Relaxed crystal structures

Li2SnTeO6 (R3), relaxed in HSE06:
{"group": "R3", "cell": {"a": 5.115, "c": 13.594}, "sites": [["Li", "3a", 0, 0, 0], ["Li", "3a", 0, 0, 0.506], ["Sn", "3a", 0, 0, 0.7208], ["Te", "3a", 0, 0, 0.2173], ["O", "9b", 0.0351, 0.7032, 0.2916], ["O", "9b", 0.045, 0.3607, 0.7971]]}

Na2PbTeO6 (R-3), relaxed in HSE06:
{"group": "R-3", "cell": {"a": 5.574, "c": 13.592}, "sites": [["Na", "6c", 0, 0, 0.2591], ["Pb", "3a", 0, 0, 0], ["Te", "3b", 0, 0, 0.5], ["O", "18f", 0.0254, 0.4206, 0.2474]]}

NaLiSnTeO6 (R3), relaxed in HSE06:
{"group": "R3", "cell": {"a": 5.287, "c": 13.633}, "sites": [["Na", "3a", 0, 0, 0], ["Li", "3a", 0, 0, 0.5222], ["Sn", "3a", 0, 0, 0.7351], ["Te", "3a", 0, 0, 0.23], ["O", "9b", 0.0763, 0.7423, 0.3044], ["O", "9b", 0.0593, 0.3542, 0.8128]]}

LiMgGaTeO6 (R3), relaxed in HSE06:
{"group": "R3", "cell": {"a": 5.065, "c": 13.462}, "sites": [["Mg", "3a", 0, 0, 0], ["Li", "3a", 0, 0, 0.4993], ["Ga", "3a", 0, 0, 0.7158], ["Te", "3a", 0, 0, 0.2086], ["O", "9b", 0.0406, 0.702, 0.2819], ["O", "9b", 0.053, 0.3596, 0.7829]]}

LiMgInTeO6 (R3), relaxed in HSE06:
{"group": "R3", "cell": {"a": 5.192, "c": 14.126}, "sites": [["Li", "3a", 0, 0, 0], ["Mg", "3a", 0, 0, 0.5219], ["In", "3a", 0, 0, 0.728], ["Te", "3a", 0, 0, 0.2171], ["O", "9b", 0.0378, 0.7044, 0.2865], ["O", "9b", 0.0398, 0.3744, 0.7989]]}

Li2SnTeO6 (R3), relaxed in r2SCAN:
{"group": "R3", "cell": {"a": 5.123, "c": 13.623}, "sites": [["Li", "3a", 0, 0, 0], ["Li", "3a", 0, 0, 0.5052], ["Sn", "3a", 0, 0, 0.7189], ["Te", "3a", 0, 0, 0.2153], ["O", "9b", 0.0339, 0.7003, 0.2891], ["O", "9b", 0.0432, 0.3617, 0.7943]]}
